Relaxed structures from a DFT study of Y on Co's site in CoSi (P213)

They can include metastable forms and reference structures, such as a clean host or a free molecule. Learned potentials proposed many of the starting structures, and made any amorphous part.

A periodic cell (Co63Si64Y), relaxed in PBEsol:
128
Lattice="0 8.7707 8.7707 8.7707 0 8.7707 8.7707 8.7707 0" pbc="T T T"
Co 5.027 5.03 0.64
Y 0.757 0.76 0.758
Co 3.762 2.869 1.534
Co 8.119 7.24 1.542
Co 5.931 3.751 2.833
Co 10.353 8.145 2.81
Co 1.532 3.766 2.867
Si 5.07 5.895 2.885
Co 5.889 8.105 2.865
Si 9.405 10.425 3.219
Si 3.7 3.703 3.701
Co 2.832 5.934 3.75
Co 7.218 5.948 3.731
Si 8.087 8.111 3.67
Co 2.866 1.535 3.764
Co 7.177 10.329 3.767
Co 5.026 0.642 5.029
Co 0.639 5.031 5.028
Co 5.025 5.028 5.027
Co 9.403 5.029 5.021
Co 5.02 9.406 5.027
Si 5.892 2.887 5.072
Si 10.27 7.243 5.083
Si 5.883 7.26 5.079
Co 9.412 9.372 5.113
Si 10.317 11.677 5.129
Co 3.748 2.835 5.932
Co 8.102 2.866 5.891
Si 2.884 5.073 5.894
Si 7.257 5.08 5.885
Co 3.729 7.221 5.946
Co 8.118 7.221 5.928
Co 12.511 7.204 5.944
Si 7.247 9.446 5.903
Si 11.661 9.447 5.913
Co 8.131 11.597 5.926
Co 5.944 3.733 7.22
Co 10.326 3.769 7.178
Si 9.443 5.904 7.248
Co 1.54 8.123 7.238
Co 5.926 8.121 7.219
Co 10.321 8.117 7.227
Co 14.675 8.127 7.199
Si 5.081 10.273 7.242
Co 5.942 12.514 7.203
Co 10.321 12.507 7.229
Si 5.077 5.887 7.258
Si 9.452 10.275 7.281
Si 13.835 10.278 7.255
Si 9.445 14.636 7.257
Co 7.237 1.543 8.121
Si 8.107 3.671 8.089
Co 2.863 5.892 8.104
Co 7.217 5.929 8.12
Co 11.594 5.928 8.132
Si 3.668 8.09 8.109
Si 8.077 8.08 8.078
Si 12.454 8.071 8.08
Co 7.225 10.324 8.116
Co 11.601 10.321 8.128
Co 2.808 10.356 8.143
Si 8.078 12.457 8.069
Si 12.477 12.457 8.078
Co 7.198 14.679 8.125
Si 10.422 3.221 9.407
Co 5.026 5.023 9.405
Co 9.369 5.115 9.414
Si 5.901 7.25 9.444
Si 14.633 7.259 9.447
Co 5.111 9.415 9.371
Co 9.407 9.41 9.408
Co 13.742 9.42 9.392
Si 5.911 11.665 9.445
Si 14.65 11.659 9.442
Co 9.391 13.745 9.418
Si 10.271 7.282 9.453
Si 10.275 11.632 9.456
Si 10.29 15.81 9.46
Si 7.24 5.085 10.271
Si 11.673 5.131 10.319
Co 3.766 7.18 10.327
Co 8.114 7.228 10.322
Co 12.504 7.231 10.323
Si 7.279 9.455 10.273
Si 11.629 9.458 10.277
Si 15.807 9.461 10.292
Co 8.126 11.604 10.32
Co 12.508 11.598 10.315
Si 7.253 13.838 10.277
Si 11.664 13.804 10.279
Co 8.142 2.812 10.355
Si 3.217 9.408 10.423
Co 5.925 8.134 11.595
Co 10.318 8.13 11.602
Si 9.455 10.278 11.631
Co 10.314 12.511 11.596
Co 14.704 12.512 11.594
Si 13.842 14.65 11.648
Si 9.444 5.914 11.663
Si 5.127 10.321 11.675
Si 13.8 10.281 11.666
Si 9.44 14.654 11.658
Co 7.201 5.946 12.512
Si 8.068 8.081 12.455
Si 12.454 8.079 12.479
Co 7.228 10.324 12.505
Co 11.595 10.317 12.51
Si 8.076 12.48 12.456
Si 12.462 12.466 12.464
Si 16.81 12.52 12.485
Co 11.593 14.707 12.511
Si 12.484 16.813 12.518
Co 9.417 9.394 13.743
Si 10.275 7.257 13.836
Si 14.647 11.65 13.843
Si 10.277 11.668 13.802
Co 13.788 13.791 13.789
Si 14.653 16.03 13.837
Si 7.256 9.448 14.635
Si 11.647 13.845 14.649
Co 8.124 7.201 14.677
Si 11.656 9.443 14.652
Co 12.509 11.596 14.705
Si 16.027 13.839 14.654
Si 9.458 10.293 15.808
Si 13.835 14.656 16.028
Si 12.516 12.487 16.811
Si 16.788 16.791 16.79
